Relaxed structures from a DFT study of 4H-SiC (P63mc) with Sn on 2.08% of the C sites (1.0×10²¹ cm⁻³); periodic array of neutral dopants, site beside 4 Si (hexagonal), at the undoped r2SCAN lattice

They can include metastable forms, forms that only their symmetry keeps from distorting, and reference structures, such as a clean host or a free molecule. Many lattices were held, and may come from another functional.

A doped cell (47 C, 48 Si and 1 Sn atoms), relaxed in r2SCAN on the undoped crystal's lattice:
96
Lattice="0 0 -10.0772 -9.2335 -5.3309 0 -9.2335 5.3309 0" pbc="T T T"
Si -10.772 -2.675 -10.073
Si -7.677 -2.656 -10.068
Si -4.609 -2.661 -10.073
Si -15.372 0.011 -10.068
Si -12.311 -0.02 -10.068
Si -9.234 -0.02 -10.068
Si -6.173 0.01 -10.068
Si -7.703 2.67 -10.073
Si -4.635 2.675 -10.068
C -9.177 -5.299 -8.287
C -3.134 0.032 -8.287
C -10.772 2.601 -8.287
C -10.772 -2.676 -8.18
C -7.681 -2.658 -8.187
C -4.607 -2.66 -8.18
C -15.376 0.008 -8.187
C -12.311 -0.015 -8.187
C -9.234 -0.015 -8.187
C -6.169 0.008 -8.187
C -7.704 2.671 -8.18
C -4.63 2.673 -8.187
Si -1.539 -0.888 -7.958
Si -9.216 -3.551 -7.567
Si -6.147 -3.549 -7.554
Si -16.917 -0.875 -7.567
Si -13.85 -0.888 -7.553
Si -10.772 -0.899 -7.554
Si -7.695 -0.888 -7.553
Si -4.628 -0.875 -7.567
Si -12.305 1.761 -7.567
Si -9.239 1.761 -7.567
Si -6.165 1.782 -7.554
Si -3.095 1.78 -7.567
C -12.373 -3.466 -5.665
C -9.172 -3.466 -5.665
C -6.142 -3.546 -5.662
C -16.821 -0.879 -5.665
C -13.85 -0.888 -5.668
C -10.772 -0.904 -5.662
C -7.695 -0.888 -5.668
C -4.724 -0.879 -5.665
Sn -1.539 -0.888 -5.668
C -12.356 1.679 -5.665
C -9.188 1.679 -5.665
C -6.169 1.785 -5.662
Si -10.772 -2.672 -5.04
Si -4.611 -2.662 -5.04
Si -13.894 -2.621 -5.039
Si -7.651 -2.621 -5.039
Si -12.328 -0.06 -5.039
Si -9.217 -0.06 -5.039
Si -15.329 0.015 -5.039
Si -6.216 0.015 -5.039
Si -7.7 2.669 -5.04
Si -8.917 -5.148 -4.904
Si -3.395 0.183 -4.904
Si -10.772 2.299 -4.904
C -10.772 -2.67 -3.154
C -4.613 -2.663 -3.154
C -7.698 2.668 -3.154
C -9.173 -5.296 -3.057
C -7.677 -2.654 -3.148
C -15.37 0.01 -3.148
C -12.312 -0.021 -3.148
C -9.233 -0.021 -3.148
C -6.175 0.01 -3.148
C -3.138 0.035 -3.057
C -10.772 2.596 -3.057
C -4.635 2.677 -3.148
Si -10.772 -4.432 -2.516
Si -7.643 -4.412 -2.478
Si -15.397 -1.763 -2.514
Si -12.319 -1.79 -2.514
Si -9.225 -1.79 -2.514
Si -6.148 -1.763 -2.514
Si -3.087 -1.782 -2.516
Si -10.772 0.828 -2.478
Si -13.835 0.888 -2.514
Si -7.71 0.888 -2.514
Si -4.669 0.919 -2.478
Si -9.225 3.549 -2.516
C -10.772 -4.44 -0.635
C -7.644 -4.413 -0.621
C -15.4 -1.764 -0.619
C -12.317 -1.793 -0.619
C -9.227 -1.793 -0.619
C -6.145 -1.764 -0.619
C -3.08 -1.778 -0.635
C -10.772 0.83 -0.621
C -13.834 0.891 -0.619
C -7.711 0.891 -0.619
C -4.667 0.918 -0.621
C -9.232 3.553 -0.635
Si -9.192 -5.307 -0.062
Si -3.119 0.024 -0.062
Si -10.772 2.618 -0.062

A doped cell (47 C, 48 Si and 1 Sn atoms), relaxed in r2SCAN on the undoped crystal's lattice:
96
Lattice="0 0 -10.0772 -9.2335 -5.3309 0 -9.2335 5.3309 0" pbc="T T T"
Si -4.618 -2.666 -10.071
Si -12.311 0 -10.076
Si -9.233 0.002 -10.071
Si -6.156 0 -10.076
Si -4.615 2.665 -10.071
C -4.626 -2.671 -8.185
C -10.825 -2.574 -8.188
C -7.642 -2.574 -8.188
C -15.283 0 -8.188
C -12.311 0 -8.199
C -9.233 0.01 -8.185
C -6.156 0 -8.199
C -3.184 0 -8.188
Sn 0 0 -8.227
C -10.825 2.574 -8.188
C -7.641 2.574 -8.188
C -4.608 2.66 -8.185
Si -13.791 -0.897 -7.561
Si -4.676 -0.897 -7.561
Si -10.794 -0.833 -7.561
Si -7.673 -0.833 -7.561
Si -12.349 1.73 -7.561
Si -6.118 1.73 -7.561
Si -6.156 -3.554 -7.546
Si -9.233 1.777 -7.546
Si -3.078 1.777 -7.546
Si -9.233 -3.195 -7.432
Si -1.85 -1.068 -7.432
Si -7.384 4.263 -7.432
C -6.165 -3.559 -5.652
C -13.831 -0.897 -5.666
C -10.775 -0.868 -5.666
C -7.692 -0.868 -5.666
C -4.635 -0.897 -5.666
C -12.328 1.765 -5.666
C -9.233 1.788 -5.652
C -6.139 1.765 -5.666
C -3.068 1.772 -5.652
C -9.233 -3.487 -5.58
C -1.597 -0.922 -5.58
C -7.637 4.409 -5.58
Si 0 0 -5.069
Si -4.624 -2.67 -5.036
Si -10.784 -2.632 -5.014
Si -7.682 -2.632 -5.014
Si -15.354 -0.006 -5.014
Si -12.311 0 -5.03
Si -9.233 0.008 -5.036
Si -6.156 0 -5.03
Si -3.113 -0.006 -5.014
Si -10.795 2.638 -5.014
Si -7.671 2.638 -5.014
Si -4.61 2.661 -5.036
C -10.786 -2.638 -3.151
C -7.681 -2.638 -3.151
C -15.359 -0.002 -3.151
C -3.108 -0.002 -3.151
C 0 0 -3.162
C -10.789 2.64 -3.151
C -7.677 2.64 -3.151
C -4.616 -2.665 -3.148
C -12.311 0 -3.144
C -9.233 -0.001 -3.148
C -6.156 0 -3.144
C -4.618 2.666 -3.148
Si -7.652 -4.418 -2.58
Si -1.582 0.913 -2.58
Si -9.233 3.504 -2.58
Si -12.322 -1.77 -2.509
Si -9.233 -1.774 -2.518
Si -6.145 -1.77 -2.509
Si -3.08 -1.778 -2.518
Si -13.839 0.894 -2.509
Si -10.773 0.876 -2.509
Si -7.694 0.876 -2.509
Si -4.628 0.894 -2.509
Si -6.153 3.553 -2.518
C -7.637 -4.409 -0.72
C -1.596 0.922 -0.72
C -9.233 3.488 -0.72
C -12.319 -1.772 -0.622
C -9.233 -1.776 -0.622
C -6.148 -1.772 -0.622
C -3.078 -1.777 -0.622
C -13.841 0.893 -0.622
C -10.773 0.879 -0.622
C -7.694 0.879 -0.622
C -4.625 0.893 -0.622
C -6.155 3.554 -0.622
Si 0 0 -0.424
Si -10.777 -2.656 -0.007
Si -7.69 -2.656 -0.007
Si -15.378 -0.001 -0.007
Si -3.089 -0.001 -0.007
Si -10.778 2.656 -0.007
Si -7.689 2.656 -0.007
